Relaxed structures: Pmmn Cu3Al(021) on Fm-3m LaSe(100)

2 cells of Cu3Al(021) on 5 of LaSe(100), with [100] along [011]; the film is strained by +4.0% and +3.0% in the plane and −2.8% along its normal. The learned potential PET-MAD placed the film on the substrate, for up to three pairs of terminations. DFT then relaxed up to 6 Å on each side of the interface, with the rest of the substrate held and the rest of the film rigid, and the same atoms of each slab alone.

The interface (24 Al, 72 Cu, 20 La and 20 Se atoms), relaxed in r2SCAN+rVV10:
136
Lattice="4.3016 0 0 0 21.5082 0 0 0 38.4" pbc="T T F"
Se 4.301 0.008 7.655
Se 4.301 4.31 7.655
Se 4.301 8.611 7.655
Se 4.301 12.913 7.655
Se 4.301 17.215 7.655
La 2.149 2.159 7.949
La 2.149 6.461 7.949
La 2.149 10.762 7.949
La 2.149 15.064 7.949
La 2.149 19.366 7.949
La 4.301 0.003 10.805
Se 2.15 2.154 10.85
La 4.301 4.304 10.805
Se 2.15 6.456 10.85
La 4.301 8.606 10.805
Se 2.15 10.757 10.85
La 4.301 12.908 10.805
Se 2.15 15.059 10.85
La 4.301 17.209 10.805
Se 2.15 19.36 10.85
La 2.146 2.149 13.803
La 2.146 6.441 13.796
La 2.146 10.752 13.802
La 2.146 15.046 13.794
La 2.146 19.358 13.801
Se 4.297 8.597 13.93
Se 4.297 0.001 13.955
Se 4.297 4.296 13.973
Se 4.297 12.899 13.996
Se 4.297 17.201 13.98
Se 2.142 2.128 16.781
Se 2.143 6.443 16.777
Se 2.143 10.683 16.796
Se 2.142 15.043 16.765
Se 2.143 19.405 16.778
La 4.293 8.55 17.09
La 4.293 0.033 17.204
La 4.293 4.288 17.28
La 4.293 17.217 17.264
La 4.293 12.842 17.363
Cu 2.139 1.634 19.423
Cu 2.139 7.115 19.443
Cu 2.139 9.801 19.421
Al 2.14 15.108 19.491
Cu 2.139 20.467 19.516
Cu 2.14 12.496 19.709
Cu 2.139 17.76 19.695
Al 2.14 4.347 19.782
Cu 4.289 0.332 20.137
Cu 4.29 2.912 20.111
Cu 4.29 5.812 20.111
Cu 4.29 11.105 20.116
Cu 4.29 13.833 20.14
Cu 4.29 16.426 20.14
Al 4.29 19.138 20.126
Al 4.289 8.44 20.181
Al 2.138 0.322 21.641
Cu 2.137 5.828 21.707
Cu 2.138 8.414 21.677
Al 2.138 11.035 21.678
Cu 2.138 16.436 21.75
Cu 2.138 19.164 21.721
Cu 2.137 2.928 21.753
Cu 2.138 13.821 21.779
Al 4.287 4.362 22.232
Cu 4.288 1.658 22.323
Cu 4.288 7.1 22.336
Cu 4.288 9.73 22.328
Cu 4.288 12.447 22.27
Cu 4.288 17.814 22.299
Cu 4.288 20.492 22.301
Al 4.288 15.115 22.351
Cu 2.135 4.367 23.83
Cu 2.136 12.426 23.84
Cu 2.137 1.661 23.875
Al 2.136 7.086 23.879
Cu 2.137 9.732 23.872
Cu 2.136 15.117 23.905
Al 2.136 17.822 23.862
Cu 2.136 20.502 23.866
Al 4.287 0.332 24.459
Cu 4.288 3.027 24.475
Cu 4.284 5.717 24.462
Cu 4.288 8.423 24.457
Al 4.287 11.086 24.459
Cu 4.288 13.781 24.475
Cu 4.284 16.471 24.462
Cu 4.288 19.177 24.457
Cu 2.135 0.325 26.012
Al 2.136 3.022 26.026
Cu 2.135 5.687 26.028
Cu 2.137 8.393 26.022
Cu 2.135 11.079 26.012
Al 2.136 13.777 26.026
Cu 2.135 16.442 26.028
Cu 2.137 19.147 26.022
Cu 4.285 1.673 26.589
Cu 4.287 4.378 26.591
Al 4.287 7.043 26.576
Cu 4.288 9.74 26.592
Cu 4.285 12.427 26.589
Cu 4.287 15.133 26.591
Al 4.287 17.797 26.576
Cu 4.288 20.494 26.592
Cu 2.133 1.66 28.16
Cu 2.136 4.405 28.174
Cu 2.135 7.045 28.162
Al 2.136 9.752 28.173
Cu 2.133 12.414 28.16
Cu 2.136 15.159 28.174
Cu 2.135 17.799 28.162
Al 2.136 20.506 28.173
Cu 4.285 0.337 28.68
Al 4.285 3.023 28.714
Cu 4.286 5.714 28.696
Cu 4.287 8.394 28.686
Cu 4.285 11.091 28.68
Al 4.285 13.777 28.714
Cu 4.286 16.468 28.696
Cu 4.287 19.148 28.686
Cu 2.131 0.334 30.342
Cu 2.133 3.032 30.299
Cu 2.132 8.394 30.343
Cu 2.131 11.088 30.342
Cu 2.133 13.787 30.299
Cu 2.132 19.148 30.343
Al 2.132 5.735 30.421
Al 2.132 16.489 30.421
Cu 4.282 7.073 30.747
Cu 4.282 17.827 30.747
Cu 4.282 1.67 30.751
Cu 4.282 4.362 30.77
Al 4.28 9.738 30.814
Cu 4.282 12.425 30.751
Cu 4.282 15.116 30.77
Al 4.28 20.492 30.814

The strained slab of Pmmn Cu3Al(021) alone (24 Al and 72 Cu atoms), relaxed in r2SCAN+rVV10:
96
Lattice="4.3016 0 0 0 21.5082 0 0 0 25.6" pbc="T T F"
Al 2.127 4.353 7.197
Cu 2.127 9.751 7.243
Al 2.127 15.107 7.197
Cu 2.127 20.506 7.243
Cu 2.128 1.676 7.263
Cu 2.127 7.047 7.268
Cu 2.127 12.43 7.264
Cu 2.127 17.801 7.268
Al 4.278 8.377 7.579
Al 4.278 19.131 7.579
Cu 4.278 0.334 7.714
Cu 4.278 3.014 7.686
Cu 4.278 5.715 7.676
Cu 4.278 11.088 7.714
Cu 4.278 13.769 7.685
Cu 4.278 16.469 7.676
Al 2.128 0.335 9.293
Cu 2.128 3.021 9.343
Cu 2.128 5.71 9.319
Cu 2.128 8.383 9.323
Al 2.129 11.089 9.293
Cu 2.129 13.776 9.343
Cu 2.129 16.464 9.319
Cu 2.128 19.137 9.322
Al 4.279 4.362 9.847
Cu 4.279 7.069 9.85
Cu 4.279 9.704 9.845
Al 4.28 15.116 9.847
Cu 4.279 17.823 9.85
Cu 4.279 20.458 9.845
Cu 4.279 1.696 9.868
Cu 4.28 12.451 9.867
Cu 2.128 1.675 11.438
Cu 2.127 4.363 11.439
Al 2.127 7.062 11.449
Cu 2.128 9.739 11.44
Cu 2.128 12.429 11.438
Cu 2.127 15.117 11.439
Al 2.127 17.817 11.448
Cu 2.128 20.492 11.44
Al 4.278 0.332 12.016
Cu 4.279 3.027 12.032
Cu 4.276 5.717 12.019
Cu 4.279 8.423 12.014
Al 4.278 11.086 12.016
Cu 4.279 13.781 12.032
Cu 4.276 16.471 12.019
Cu 4.279 19.177 12.014
Cu 2.127 0.325 13.569
Al 2.128 3.022 13.583
Cu 2.126 5.687 13.585
Cu 2.129 8.393 13.579
Cu 2.127 11.079 13.569
Al 2.128 13.777 13.583
Cu 2.126 16.442 13.585
Cu 2.129 19.147 13.579
Cu 4.276 1.673 14.146
Cu 4.278 4.378 14.148
Al 4.278 7.043 14.133
Cu 4.279 9.74 14.149
Cu 4.276 12.427 14.146
Cu 4.278 15.133 14.148
Al 4.278 17.797 14.133
Cu 4.279 20.494 14.149
Cu 2.124 1.66 15.717
Cu 2.127 4.405 15.731
Cu 2.127 7.045 15.719
Al 2.127 9.752 15.73
Cu 2.124 12.414 15.717
Cu 2.127 15.159 15.731
Cu 2.127 17.799 15.719
Al 2.127 20.506 15.73
Cu 4.277 0.337 16.237
Cu 4.279 8.394 16.243
Cu 4.277 11.091 16.237
Cu 4.279 19.148 16.243
Al 4.277 3.023 16.271
Cu 4.278 5.714 16.253
Al 4.277 13.777 16.271
Cu 4.278 16.468 16.253
Cu 2.123 0.334 17.899
Cu 2.125 3.032 17.856
Cu 2.124 8.394 17.9
Cu 2.123 11.088 17.899
Cu 2.125 13.787 17.856
Cu 2.124 19.148 17.9
Al 2.123 5.735 17.978
Al 2.123 16.489 17.978
Cu 4.274 1.67 18.308
Cu 4.274 4.362 18.327
Cu 4.274 7.073 18.304
Cu 4.274 12.425 18.308
Cu 4.274 15.116 18.327
Cu 4.274 17.827 18.304
Al 4.271 9.738 18.371
Al 4.271 20.492 18.371
